Relaxed surfaces of In3AgTe2As2 (C2)

Miller indices refer to the conventional cell with roughly a = 13.8 Å, b = 6.2 Å, c = 6.2 Å, beta = 116.6°. A slab's termination, or an adsorbate's site, needn't be the most stable one. Unless it was free, the lattice is the bulk crystal's, which may come from another functional.

A (101) slab (5 Ag, 10 As, 15 In and 10 Te atoms), relaxed in r2SCAN+rVV10:
40
Lattice="6.2229 0 0 0 17.3906 0 0 0 23.5385" pbc="T T F"
As 4.619 0.089 6.733
Te 4.664 8.602 7.093
Te 4.487 13.178 7.112
As 4.599 4.38 7.162
In 5.724 2.125 7.789
Ag 5.867 10.947 7.807
In 5.823 15.515 7.783
In 6.041 6.355 8.018
Ag 3.832 0.043 9.219
In 3.189 4.464 9.371
In 3.05 8.75 9.389
As 1.621 10.917 9.374
Te 1.709 2.032 9.55
In 3.292 12.895 9.647
Te 1.751 15.362 9.59
As 1.689 6.549 9.743
In 0.198 11.063 11.537
As 4.715 0.001 11.669
Te 4.729 8.752 11.733
Te 4.729 4.272 11.805
Ag 0.122 6.512 11.769
In 6.13 15.207 11.769
As 4.715 13.022 11.869
In 0.198 1.96 12.001
As 1.689 6.474 13.796
In 3.292 0.128 13.891
Te 1.751 15.052 13.949
Te 1.709 10.992 13.988
In 3.05 4.273 14.15
As 1.621 2.107 14.165
In 3.189 8.56 14.168
Ag 3.832 12.981 14.319
In 6.041 6.668 15.52
Ag 5.867 2.076 15.731
In 5.724 10.898 15.749
In 5.823 14.899 15.755
Te 4.664 4.421 16.445
As 4.599 8.643 16.377
Te 4.487 17.236 16.426
As 4.619 12.934 16.806

A (001) slab (6 Ag, 12 As, 18 In and 12 Te atoms), relaxed in r2SCAN+rVV10:
48
Lattice="6.2229 0 0 0 13.7474 0 0 0 31.1082" pbc="T T F"
Te 1.374 11.516 7.531
Te 4.853 5.12 7.68
Ag 3.02 13.484 7.972
As 1.38 7.577 8.837
As 4.826 0.884 9.15
In 6.092 3.165 9.084
In 2.879 9.672 9.107
In 2.98 5.675 9.67
In 6.121 12.45 9.764
As 1.78 3.584 10.707
As 4.768 10.413 10.682
In 0.084 8.298 10.997
In 3.239 1.469 11.148
Te 4.615 6.249 11.977
Te 1.594 13.067 11.991
Ag 0.177 4.217 12.583
Ag 3.299 10.972 12.687
Te 1.538 8.959 13.412
Te 4.733 2.153 13.493
In 3.167 6.811 14.382
In 0.086 13.678 14.366
As 1.498 4.833 14.708
As 4.646 11.71 14.734
In 5.975 9.636 15.538
In 2.863 2.803 15.57
As 1.534 0.729 16.374
As 4.609 7.606 16.4
In 0.056 5.628 16.726
In 3.198 12.509 16.742
Te 1.621 10.286 17.615
Te 4.65 3.48 17.696
Ag 0.187 1.468 18.421
Ag 3.289 8.222 18.525
Te 1.504 6.19 19.131
Te 4.705 13.12 19.117
In 0.127 10.971 19.96
In 3.195 4.142 20.111
As 1.656 2.026 20.426
As 4.892 8.855 20.402
In 3.01 13.736 21.345
In 6.092 6.764 21.438
In 5.991 2.768 22.001
In 2.98 9.274 22.024
As 1.715 11.555 21.958
As 4.492 4.862 22.271
Ag 6.132 12.703 23.137
Te 1.741 7.319 23.428
Te 4.485 0.923 23.577

A (210) slab (5 Ag, 10 As, 15 In and 10 Te atoms), relaxed in r2SCAN+rVV10 with the first 8 atoms held:
40
Lattice="6.2013 0 0 -0.1554 17.531 0 0 0 23.4208" pbc="T T F"
In 2.945 13.297 11.583
As 4.571 15.286 11.717
As 4.498 2.204 11.784
Ag 3.023 4.274 11.838
Te 4.602 6.528 11.765
In 2.741 8.661 11.822
Te 4.467 10.922 11.776
In 3.149 17.438 11.834
Te 4.456 15.294 6.804
As 4.78 6.529 6.933
Te 4.782 10.932 7.144
As 4.937 2.16 7.214
In 3.542 0.103 7.813
In 3.675 4.398 7.792
Ag 3.521 8.523 7.838
In 3.26 13.054 7.986
In 5.996 6.835 9.192
Ag 5.608 15.131 9.344
As 1.586 8.7 9.471
In 0.135 10.851 9.529
In 6.003 2.143 9.641
Te 1.465 4.432 9.558
As 1.243 13.248 9.568
Te 1.3 17.311 9.613
As 1.333 4.331 13.77
In 6.039 2.173 13.905
As 1.232 8.963 13.95
Te 1.398 12.943 13.956
In 0.13 6.616 14.073
In 5.782 15.204 14.09
Te 1.392 17.457 14.071
Ag 5.591 10.863 14.402
In 3.2 4.285 15.476
In 3.213 9.121 15.592
Ag 3.544 17.174 15.774
In 3.587 13.03 15.856
Te 4.524 6.618 16.302
Te 4.698 2.175 16.386
As 4.861 15.169 16.489
As 4.586 10.85 16.797

A (11-1) slab (3 Ag, 6 As, 9 In and 6 Te atoms), relaxed in r2SCAN+rVV10 with the first 8 atoms held:
24
Lattice="7.5451 0 0 2.4944 7.1882 0 0 0 25.7991" pbc="T T F"
In 3.843 5.237 11.592
Te 1.244 0.866 11.815
Ag 6.219 1.852 11.849
As 6.262 4.394 11.827
As 4.996 0.959 13.89
Te 2.445 4.52 13.943
In 7.348 5.569 13.862
In 2.536 1.702 14.207
As 1.549 0.977 6.985
Te 6.289 4.648 7.227
In 6.884 1.999 7.649
Ag 3.865 5.864 7.957
In 2.388 1.907 9.256
Te 5.051 0.916 9.528
As 2.466 4.504 9.535
In 7.517 5.25 9.68
In 6.331 1.654 16.014
As 1.196 0.661 16.236
Te 6.069 4.506 16.232
Ag 3.242 5.205 16.583
In 2.464 2.181 17.872
In 8.04 5.445 17.966
Te 5.05 0.986 18.533
As 2.593 4.466 19.01

A (100) slab (3 Ag, 6 As, 9 In and 6 Te atoms), relaxed in r2SCAN+rVV10:
24
Lattice="6.2013 0 0 0 6.2229 0 0 0 32.9032" pbc="T T F"
As 1.828 1.799 8.348
In 6.196 0.157 8.408
Te 4.316 4.506 8.549
Ag 6.186 2.689 9.965
In 2.91 0.229 10.183
As 4.583 1.578 11.658
Te 1.321 4.591 11.667
In 3.171 3.075 13.266
In 5.767 6.155 13.297
Te 1.331 1.558 14.87
As 4.347 4.707 14.925
In 5.968 3.364 16.452
Ag 2.868 6.107 16.452
Te 4.404 1.558 18.034
As 1.388 4.707 17.978
In 2.564 3.075 19.638
In 6.169 6.155 19.606
As 1.152 1.578 21.245
Te 4.415 4.591 21.236
In 2.825 0.229 22.72
Ag 5.75 2.689 22.938
Te 1.42 4.506 24.354
In 5.741 0.157 24.495
As 3.907 1.799 24.555

A (101) slab (8 Ag, 16 As, 24 In and 16 Te atoms), relaxed in r2SCAN+rVV10 with the first 22 atoms held:
64
Lattice="6.2229 0 0 0 17.3906 0 0 0 30.1425" pbc="T T F"
Te 4.675 4.31 11.809
In 0.09 1.987 11.936
As 4.647 13 11.869
In 3.201 0.157 13.804
As 1.535 6.535 13.871
Te 1.564 15.225 13.931
In 2.853 4.328 13.971
Te 1.564 10.822 14.01
Ag 3.215 13.023 13.971
As 1.535 2.121 14.071
In 3.201 8.499 14.137
In 0.09 6.669 16.005
Te 4.675 4.346 16.133
As 4.647 13.047 16.072
Ag 0.104 2.144 16.172
In 5.964 10.84 16.172
Te 4.675 17.333 16.211
As 4.647 8.633 16.272
In 0.09 15.01 16.339
In 3.201 13.181 18.207
As 1.535 2.168 18.273
Te 1.564 10.858 18.334
As 4.575 0.075 6.689
As 4.53 4.398 7.13
Te 4.608 8.618 7.069
Te 4.41 13.19 7.074
In 5.648 2.134 7.733
Ag 5.798 10.972 7.802
In 5.771 15.509 7.77
In 5.974 6.368 8
Ag 3.698 0.038 9.137
In 3.141 4.476 9.349
In 2.956 8.763 9.338
As 1.546 10.939 9.377
Te 1.627 2.059 9.506
In 3.264 12.886 9.631
Te 1.666 15.342 9.616
As 1.627 6.55 9.724
In 0.123 11.035 11.548
As 4.601 0.042 11.585
Te 4.639 8.739 11.675
In 5.965 15.229 11.749
Ag 0.091 6.552 11.763
Ag 3.202 8.616 18.379
In 2.853 17.329 18.394
Te 1.528 6.429 18.467
In 3.235 4.133 18.594
As 1.489 15.126 18.557
As 4.738 8.618 20.419
In 0.153 2.282 20.512
Te 4.777 17.216 20.527
Te 4.739 13.108 20.637
As 4.657 4.229 20.766
In 6.067 6.404 20.804
In 0.029 10.692 20.793
Ag 0.586 15.129 21.006
In 2.863 8.799 22.143
Ag 2.686 4.195 22.341
In 2.537 13.034 22.409
In 2.66 17.05 22.372
As 1.418 10.77 23.012
Te 1.298 1.978 23.068
Te 1.496 6.55 23.074
As 1.464 15.092 23.453
